Relaxed structures from a DFT study of the Σ5 (001) twist grain boundary in fluorite NiSi2

They can include metastable forms and reference structures, such as a clean host or a free molecule. Learned potentials proposed many of the starting structures, and made any amorphous part.

One form of the boundary (53 Ni and 106 Si atoms), relaxed in r2SCAN:
159
Lattice="8.5162 0 -0.0024 0 8.5162 0 2.5688 2.5521 29.1756" pbc="T T T"
Si 2.15 2.135 0.006
Si 8.094 2.993 -0.004
Si 5.534 3.839 -0.002
Si 2.973 4.677 0.003
Si 0.413 5.524 0.005
Si 3.818 7.24 0.011
Si 1.278 8.095 0.009
Ni 2.989 0.433 1.329
Ni 6.402 2.127 1.299
Ni 8.07 7.236 1.304
Ni 1.295 3.827 1.35
Ni 4.663 5.536 1.35
Si 7.237 0.424 2.673
Si 4.712 1.278 2.66
Si 2.125 2.112 2.7
Si 8.098 2.954 2.665
Si 5.532 3.81 2.656
Si 2.978 4.684 2.716
Si 0.43 5.555 2.66
Si 6.378 6.404 2.669
Si 3.839 7.257 2.699
Si 1.255 8.09 2.652
Ni 7.24 4.678 3.905
Ni 0.401 1.237 4.001
Ni 3.858 2.941 3.996
Ni 2.103 6.431 3.995
Ni 5.562 8.124 4.005
Si 8.035 2.971 5.313
Si 5.538 3.897 5.338
Si 2.982 4.685 5.332
Si 8.942 5.466 5.334
Si 6.448 6.391 5.315
Si 2.199 2.006 5.372
Si 3.761 7.36 5.375
Si 4.642 1.222 5.469
Si 1.324 8.146 5.473
Si 7.241 8.937 5.514
Ni 1.258 3.687 6.549
Ni 4.707 5.679 6.55
Ni 6.365 2.246 6.689
Ni 8.12 7.112 6.692
Si 4.712 1.345 7.973
Si 8.296 2.509 7.952
Si 2.64 2.657 8.046
Si 4.821 3.967 7.988
Si 1.144 5.398 7.987
Si 3.327 6.71 8.048
Si 6.185 6.852 7.954
Si 1.256 8.02 7.972
Ni 6.36 2.889 9.211
Ni 8.12 6.47 9.215
Ni 1.26 1.32 9.316
Ni 2.983 4.684 9.34
Ni 4.707 8.045 9.321
Si 7.242 4.678 10.395
Si 5.545 1.246 10.576
Si 8.054 2.117 10.553
Si 2.135 2.985 10.601
Si 4.738 3.842 10.567
Si 1.228 5.52 10.569
Si 3.832 6.379 10.606
Si 6.43 7.248 10.557
Si 8.934 8.121 10.573
Si 2.982 8.941 10.582
Ni 3.853 2.152 11.947
Ni 8.897 3.829 11.92
Ni 5.589 5.528 11.922
Ni 2.107 7.216 11.946
Ni 7.243 8.945 11.982
Si 2.118 2.985 13.239
Si 3.845 6.375 13.233
Si 6.404 7.226 13.249
Si 2.978 8.942 13.229
Si 5.544 1.29 13.261
Si 8.085 2.138 13.263
Si 4.711 3.84 13.257
Si 7.246 4.682 13.263
Si 1.255 5.522 13.251
Si 8.938 8.081 13.263
Ni 9.796 1.276 14.586
Ni 6.394 2.986 14.623
Ni 2.981 4.684 14.561
Ni 8.095 6.384 14.615
Ni 4.683 8.082 14.554
Si 8.098 2.126 15.947
Si 2.139 2.988 15.913
Si 4.673 3.842 15.927
Si 7.232 4.693 15.944
Si 9.822 5.546 15.926
Si 3.831 6.386 15.913
Si 6.365 7.228 15.92
Si 8.958 8.083 15.938
Si 2.992 8.93 15.914
Si 5.533 9.778 15.915
Ni 3.834 2.123 17.194
Ni 8.97 3.852 17.23
Ni 7.223 8.916 17.229
Ni 5.488 5.54 17.255
Ni 2.179 7.239 17.257
Si 8.095 2.127 18.594
Si 2.142 2.947 18.603
Si 4.647 3.82 18.619
Si 7.245 4.689 18.571
Si 9.849 5.548 18.608
Si 6.339 7.226 18.609
Si 8.942 8.083 18.575
Si 3.023 8.951 18.623
Si 5.532 9.822 18.6
Si 3.835 6.39 18.782
Ni 8.093 6.384 19.836
Ni 6.369 3.023 19.856
Ni 9.817 9.748 19.86
Ni 2.956 4.598 19.961
Ni 4.716 8.179 19.966
Si 7.75 4.359 21.128
Si 8.437 8.411 21.131
Si 9.82 3.049 21.205
Si 4.891 4.216 21.223
Si 9.932 5.67 21.189
Si 6.256 7.101 21.188
Si 2.78 8.559 21.225
Si 6.365 9.723 21.203
Ni 2.957 3.956 22.484
Ni 4.712 8.822 22.488
Ni 6.37 5.389 22.626
Ni 9.819 7.381 22.627
Si 3.835 2.131 23.663
Si 9.753 2.922 23.704
Si 6.434 9.846 23.707
Si 7.315 3.709 23.801
Si 2.135 5.602 23.842
Si 8.094 6.383 23.844
Si 5.539 7.171 23.839
Si 8.878 9.063 23.805
Si 4.629 4.677 23.861
Si 3.042 8.098 23.864
Ni 5.515 2.944 25.171
Ni 8.973 4.637 25.181
Ni 7.219 8.127 25.181
Ni 10.676 9.832 25.175
Ni 3.837 6.39 25.272
Si 9.822 2.978 26.524
Si 7.238 3.812 26.478
Si 4.699 4.664 26.508
Si 10.647 5.513 26.516
Si 8.099 6.384 26.461
Si 5.544 7.259 26.52
Si 2.978 8.114 26.511
Si 8.952 8.956 26.476
Si 6.365 9.79 26.517
Si 3.84 10.644 26.504
Ni 6.414 5.532 27.826
Ni 9.782 7.241 27.826
Ni 8.087 10.635 27.848
Ni 3.007 3.833 27.873
Ni 4.674 8.941 27.877
Si 9.798 2.973 29.168
Si 7.259 3.828 29.166
Si 8.927 8.933 29.17

One form of the boundary (48 Ni and 96 Si atoms), relaxed in r2SCAN:
144
Lattice="8.5162 0 -0.0035 0 8.5162 -0.0033 3.3269 3.6759 26.346" pbc="T T T"
Ni 5.95 0.828 0.022
Ni 4.258 4.258 0
Ni 7.644 5.943 0.045
Si 1.727 0.88 1.329
Si 7.684 1.713 1.303
Si 5.091 2.551 1.347
Si 8.521 4.23 1.348
Si 3.4 5.97 1.314
Si 0.864 6.822 1.338
Si 4.233 8.525 1.341
Si 2.563 3.404 1.351
Si 5.945 5.088 1.35
Si 6.821 7.666 1.351
Ni 6.812 3.355 2.644
Ni 1.72 5.103 2.641
Ni 5.073 6.817 2.633
Ni 8.55 8.569 2.63
Ni 3.399 1.713 2.707
Si 6.799 7.724 3.944
Si 8.502 4.295 3.981
Si 5.997 5.118 3.977
Si 3.413 5.912 4.027
Si 0.931 6.882 3.979
Si 1.683 0.928 4.082
Si 7.522 1.605 4.118
Si 5.139 2.498 4.056
Si 2.518 3.429 4.144
Si 4.45 8.577 4.096
Ni 7.717 6.062 5.193
Ni 0.685 2.628 5.334
Ni 4.369 4.222 5.316
Ni 2.658 7.702 5.272
Si 4.712 8.142 6.49
Si 1.535 0.991 6.637
Si 7.044 1.39 6.557
Si 8.921 4.585 6.577
Si 3.398 5.853 6.579
Si 5.954 5.975 6.566
Si 4.855 2.414 6.662
Si 8.813 7.43 6.665
Ni 8.529 2.649 7.811
Ni 6.73 7.877 7.791
Ni 4.958 4.438 7.857
Ni 1.608 6.024 7.938
Ni 3.452 9.469 7.875
Si 6.768 3.549 9.022
Si 1.704 1.816 9.119
Si 5.929 6.101 9.122
Si 8.439 6.989 9.137
Si 7.601 9.535 9.127
Si 4.194 2.705 9.153
Si 9.326 4.314 9.169
Si 3.313 5.221 9.206
Si 2.529 7.771 9.161
Si 5.077 8.624 9.204
Ni 5.925 1.874 10.517
Ni 7.612 5.247 10.485
Ni 9.306 8.662 10.511
Ni 2.506 3.501 10.583
Ni 4.237 6.914 10.554
Si 6.764 3.559 11.824
Si 9.308 4.393 11.828
Si 8.469 6.943 11.823
Si 2.506 7.787 11.817
Si 5.075 8.655 11.828
Si 7.618 9.525 11.831
Si 1.647 1.816 11.858
Si 4.225 2.676 11.852
Si 3.369 5.223 11.856
Si 5.926 6.071 11.851
Ni 6.77 7.805 13.149
Ni 8.461 2.711 13.182
Ni 5.062 4.376 13.2
Ni 10.174 6.091 13.171
Ni 3.371 9.471 13.166
Si 4.214 2.657 14.517
Si 6.757 3.527 14.521
Si 9.326 4.394 14.531
Si 3.363 5.238 14.526
Si 5.906 6.111 14.498
Si 8.463 6.959 14.493
Si 2.524 7.789 14.52
Si 5.069 8.623 14.525
Si 7.607 9.506 14.497
Si 10.186 10.366 14.491
Ni 2.526 3.519 15.838
Ni 7.595 5.268 15.795
Ni 9.326 8.681 15.766
Ni 5.908 10.308 15.831
Ni 4.221 6.935 15.864
Si 6.755 3.558 17.145
Si 8.519 6.96 17.143
Si 4.231 2.647 17.222
Si 9.303 4.411 17.188
Si 3.393 5.193 17.212
Si 5.903 6.081 17.227
Si 2.506 7.868 17.179
Si 7.638 9.477 17.195
Si 10.128 10.366 17.23
Si 5.065 8.632 17.327
Ni 10.224 6.158 18.411
Ni 8.381 2.712 18.473
Ni 6.874 7.744 18.492
Ni 3.303 9.533 18.538
Ni 5.103 4.304 18.558
Si 3.02 4.752 19.684
Si 6.978 9.768 19.687
Si 10.298 11.191 19.712
Si 5.879 6.207 19.783
Si 8.435 6.329 19.77
Si 2.911 7.596 19.772
Si 4.788 10.792 19.792
Si 7.121 4.04 19.859
Ni 7.464 7.96 21.033
Ni 11.148 9.553 21.015
Ni 9.175 4.48 21.077
Ni 4.115 6.12 21.156
Si 9.315 8.753 22.204
Si 4.31 10.577 22.231
Si 7.382 3.605 22.253
Si 8.419 6.27 22.322
Si 6.693 9.684 22.293
Si 10.149 11.254 22.267
Si 5.033 4.458 22.404
Si 10.902 5.299 22.37
Si 5.835 7.064 22.372
Si 3.331 7.887 22.367
Ni 8.433 10.468 23.642
Ni 3.283 3.613 23.719
Ni 6.759 5.365 23.716
Ni 10.113 7.079 23.708
Ni 5.021 8.827 23.705
Si 7.6 3.657 25.007
Si 5.012 4.516 24.997
Si 10.969 5.359 25.011
Si 8.432 6.212 25.035
Si 5.888 7.093 24.999
Si 3.311 7.952 25.001
Si 9.269 8.777 24.998
Si 6.741 9.631 25.002
Si 4.149 10.469 25.046
Si 10.106 11.302 25.02
Ni 4.188 6.239 26.304
Ni 5.882 11.354 26.327

One form of the boundary (53 Ni and 106 Si atoms), relaxed in r2SCAN:
159
Lattice="8.5162 0 -0.0032 0 8.5162 0.0015 -2.7541 -2.5633 29.1425" pbc="T T T"
Si 2.975 0.428 0.014
Si 0.414 1.267 0.002
Si 6.374 2.113 -0.004
Si 1.264 3.843 0.014
Si 4.688 5.54 0.005
Si 2.131 6.409 0.003
Si 8.092 7.254 -0.003
Ni 2.103 2.145 1.311
Ni 5.544 3.816 1.302
Ni 0.436 5.552 1.322
Ni 3.864 7.242 1.337
Ni 7.211 0.416 1.351
Si 2.991 0.448 2.643
Si 0.395 1.329 2.68
Si 6.363 2.135 2.691
Si 3.815 2.984 2.654
Si 1.26 3.837 2.747
Si 7.255 4.677 2.663
Si 4.694 5.507 2.668
Si 2.153 6.358 2.674
Si 8.072 7.223 2.677
Si 5.527 8.086 2.728
Ni 1.287 8.114 3.867
Ni 4.648 1.319 4.011
Ni 8.016 2.996 4.023
Ni 3.033 4.665 3.991
Ni 6.381 6.331 4.005
Si 5.545 -0.435 5.338
Si 2.907 0.465 5.336
Si 0.55 1.332 5.33
Si 2.059 6.366 5.268
Si -0.375 7.238 5.28
Si 6.308 2.179 5.407
Si 3.696 2.965 5.438
Si 7.172 4.641 5.444
Si 4.688 5.5 5.4
Si 1.241 3.447 6.416
Ni 7.351 0.452 6.508
Ni 3.718 7.245 6.536
Ni 0.416 5.546 6.631
Ni 5.374 3.791 6.966
Si 3.191 2.922 7.85
Si 5.952 1.502 7.947
Si 0.16 1.861 7.908
Si 2.266 5.938 7.894
Si 3.717 0.442 7.988
Si 7.306 4.812 7.965
Si 5.04 6.124 7.986
Si 7.177 7.333 8.015
Ni 2.04 1.37 9.241
Ni 3.751 4.675 9.217
Ni 0.315 6.308 9.19
Ni 7.047 2.986 9.277
Ni 5.42 -0.401 9.402
Si 1.185 -0.432 10.408
Si 0.314 2.156 10.509
Si -0.536 4.66 10.541
Si 2.014 5.509 10.497
Si 3.665 0.425 10.583
Si 6.267 1.307 10.612
Si 2.889 3.005 10.568
Si 5.398 3.826 10.611
Si 4.585 6.358 10.572
Si 7.198 7.255 10.558
Ni -0.488 0.444 11.89
Ni 1.172 3.831 11.924
Ni 6.31 5.554 11.926
Ni 2.846 7.201 11.889
Ni 4.552 2.118 11.976
Si 1.176 -0.434 13.213
Si 3.709 0.394 13.241
Si 6.296 1.269 13.236
Si 0.336 2.126 13.235
Si 5.433 3.843 13.239
Si -0.521 4.686 13.237
Si 2.008 5.534 13.231
Si 4.579 6.392 13.222
Si 7.15 7.259 13.233
Si 2.856 2.98 13.257
Ni 5.435 -0.436 14.564
Ni 2.022 1.252 14.586
Ni 7.134 2.979 14.568
Ni 3.729 4.706 14.556
Ni 0.316 6.394 14.578
Si -1.399 -1.3 15.909
Si 1.172 -0.434 15.92
Si 3.743 0.424 15.911
Si 6.272 1.272 15.905
Si 0.318 2.115 15.903
Si 2.895 2.978 15.885
Si 5.415 3.832 15.907
Si -0.545 4.689 15.906
Si 2.042 5.564 15.901
Si 4.575 6.392 15.929
Ni -0.559 0.405 17.216
Ni 4.579 2.127 17.218
Ni 1.199 3.84 17.166
Ni 2.905 -1.243 17.252
Ni 6.239 5.514 17.252
Si 0.353 2.132 18.531
Si -0.516 4.651 18.53
Si -1.447 -1.297 18.584
Si 1.166 -0.4 18.57
Si 3.737 0.449 18.645
Si 6.287 1.298 18.601
Si 2.862 2.953 18.574
Si 5.437 3.802 18.633
Si 2.086 5.533 18.558
Si 4.566 6.39 18.734
Ni 0.331 6.359 19.74
Ni 2 1.283 19.925
Ni -1.296 2.972 19.865
Ni 3.711 4.588 19.901
Ni 5.436 -0.35 19.952
Si -1.426 -1.375 21.127
Si 0.711 -0.166 21.156
Si 3.485 0.02 21.248
Si -1.555 1.146 21.177
Si 5.591 4.097 21.234
Si -0.201 4.456 21.195
Si 2.034 5.516 21.154
Si 2.56 3.036 21.292
Ni 0.377 2.167 22.176
Ni 5.335 0.412 22.511
Ni 2.033 -1.287 22.606
Ni -1.6 5.506 22.634
Si 4.51 2.511 22.726
Si 1.063 0.458 23.742
Si -1.421 1.317 23.698
Si 2.055 2.993 23.704
Si -0.557 3.779 23.735
Si 5.201 4.626 23.812
Si 2.844 5.494 23.806
Si 0.206 6.393 23.804
Si 6.126 -1.28 23.862
Si 3.692 -0.407 23.874
Ni -0.63 -0.373 25.137
Ni -2.265 2.962 25.119
Ni 1.103 4.639 25.13
Ni 2.718 1.293 25.151
Ni 4.464 -2.156 25.275
Si 0.224 -2.128 26.414
Si 4.491 2.121 26.395
Si -2.321 -1.265 26.465
Si 3.598 -0.4 26.468
Si 1.057 0.451 26.474
Si -1.504 1.281 26.479
Si 1.936 2.974 26.488
Si -0.612 3.823 26.451
Si 5.356 4.629 26.462
Si 2.76 5.51 26.499
Ni 1.887 -1.284 27.805
Ni 5.315 0.406 27.82
Ni 0.207 2.142 27.84
Ni 3.648 3.813 27.831
Ni -1.46 5.542 27.791
Si 1.063 0.418 29.137
Si 4.487 2.115 29.128
Si 2.776 5.53 29.128

One form of the boundary (55 Ni and 110 Si atoms), relaxed in r2SCAN:
165
Lattice="8.5162 0 0.0038 0 8.5162 0.0034 -2.5689 -0.8597 30.0285" pbc="T T T"
Ni 1.696 0.84 0.002
Ni 0 4.258 0
Ni 3.443 5.953 0.002
Si 5.973 0.88 1.327
Si 3.379 1.714 1.327
Si 0.838 2.556 1.332
Si 6.814 3.42 1.331
Si 1.703 5.096 1.331
Si 7.679 5.961 1.331
Si 5.138 6.803 1.327
Si 2.545 7.637 1.328
Si 0 0 1.372
Si 4.259 4.259 1.372
Ni 4.26 0.001 2.616
Ni 7.662 1.751 2.654
Ni 2.508 3.404 2.653
Ni 6.01 5.113 2.654
Ni 0.855 6.766 2.653
Si 0.002 0.001 3.979
Si 5.941 0.914 3.974
Si 3.346 1.682 3.973
Si 4.259 4.259 3.979
Si 5.173 6.836 3.974
Si 2.578 7.603 3.973
Si 0.832 2.565 4.123
Si 6.824 3.428 4.122
Si 1.695 5.089 4.123
Si 7.687 5.952 4.123
Ni 1.706 0.733 5.242
Ni 4.992 2.557 5.244
Ni 3.527 5.962 5.243
Ni 6.816 7.784 5.245
Ni 0 4.258 5.585
Si 5.925 0.905 6.588
Si 3.356 1.665 6.589
Si 5.165 6.85 6.589
Si 2.593 7.612 6.589
Si 0.006 -0.003 6.836
Si 4.257 4.259 6.838
Si 7.612 2.594 7.086
Si 1.663 3.352 7.085
Si 6.853 5.16 7.086
Si 0.903 5.921 7.085
Ni 4.26 -0.001 8.089
Ni 0.732 1.703 8.432
Ni 5.961 3.526 8.434
Ni 2.552 4.99 8.432
Ni 7.783 6.813 8.432
Si 2.565 0.832 9.551
Si 5.089 1.692 9.552
Si 3.424 6.822 9.551
Si 5.951 7.684 9.553
Si -0.002 0.001 9.696
Si 7.601 2.573 9.702
Si 1.683 3.343 9.702
Si 4.256 4.259 9.695
Si 6.83 5.175 9.703
Si 0.913 5.943 9.702
Ni 6.764 0.85 11.029
Ni 3.408 2.506 11.028
Ni 5.105 6.01 11.028
Ni 1.751 7.668 11.026
Ni -0.002 4.26 11.055
Si -0.001 -0.001 12.31
Si 2.562 0.839 12.348
Si 5.097 1.697 12.349
Si -0.877 2.547 12.344
Si 1.714 3.387 12.343
Si 4.26 4.257 12.31
Si 6.799 5.128 12.344
Si 0.874 5.973 12.343
Si 3.42 6.827 12.348
Si 5.949 7.679 12.349
Ni 4.259 0.007 13.72
Ni 0.834 1.696 13.677
Ni 5.95 3.419 13.69
Ni 2.57 5.1 13.677
Ni -0.842 6.819 13.677
Si -0.01 0.002 15.017
Si 2.545 0.863 15.014
Si 5.102 1.715 15.025
Si -0.859 2.551 15.015
Si 1.703 3.401 15.003
Si 4.258 4.267 15.027
Si 6.82 5.118 15.015
Si 0.858 5.953 15.005
Si 3.416 6.805 15.015
Si 5.971 7.667 15.013
Ni 0.011 4.249 16.34
Ni 1.702 7.661 16.31
Ni 6.802 0.85 16.353
Ni 3.39 2.569 16.353
Ni 5.127 5.973 16.353
Si 0.011 -0.011 17.681
Si 2.54 0.841 17.682
Si 5.086 1.695 17.687
Si -0.838 2.54 17.686
Si 1.7 3.412 17.72
Si 4.247 4.281 17.687
Si 6.838 5.122 17.686
Si 0.864 5.971 17.681
Si 3.398 6.83 17.682
Si 5.962 7.67 17.72
Ni 4.21 0.001 19.004
Ni 0.855 1.658 19.002
Ni 5.963 3.409 18.975
Ni 2.552 5.162 19.002
Ni -0.803 6.819 19.001
Si 5.047 1.725 20.328
Si -0.87 2.494 20.327
Si 1.705 3.41 20.335
Si 4.278 4.325 20.328
Si -1.641 5.095 20.328
Si 5.962 7.668 20.334
Si 0.01 -0.016 20.477
Si 2.537 0.846 20.479
Si 0.871 5.976 20.478
Si 3.395 6.836 20.479
Ni -1.822 0.855 21.598
Ni 3.409 2.679 21.598
Ni 0 4.142 21.596
Ni 5.229 5.966 21.598
Ni 1.701 7.67 21.941
Si 5.058 1.747 22.945
Si -0.893 2.508 22.943
Si 4.297 4.316 22.945
Si -1.651 5.075 22.944
Si 1.704 3.41 23.192
Si 5.955 7.672 23.194
Si 3.368 0.057 23.441
Si 0.796 0.819 23.441
Si 2.605 6.003 23.441
Si 0.036 6.763 23.442
Ni 5.96 3.41 24.445
Ni -0.855 -0.115 24.785
Ni 2.434 1.707 24.787
Ni 0.969 5.112 24.786
Ni 4.255 6.935 24.788
Si -1.726 1.716 25.907
Si 4.265 2.579 25.907
Si -0.863 4.24 25.908
Si 5.129 5.104 25.907
Si 3.382 0.065 26.057
Si 0.787 0.833 26.056
Si 1.701 3.41 26.051
Si 2.614 5.986 26.057
Si 0.019 6.755 26.056
Si 5.959 7.667 26.051
Ni 5.105 0.903 27.377
Ni -0.049 2.555 27.376
Ni 3.453 4.265 27.377
Ni -1.702 5.917 27.376
Ni 1.701 7.668 27.414
Si 3.416 0.031 28.702
Si 0.823 0.866 28.702
Si -1.718 1.708 28.699
Si 4.258 2.572 28.699
Si 1.702 3.41 28.658
Si -0.853 4.248 28.699
Si 5.122 5.112 28.698
Si 2.581 5.954 28.703
Si -0.012 6.789 28.702
Si 5.961 7.668 28.658
Ni 2.517 1.716 30.028
Ni 4.265 6.828 30.028
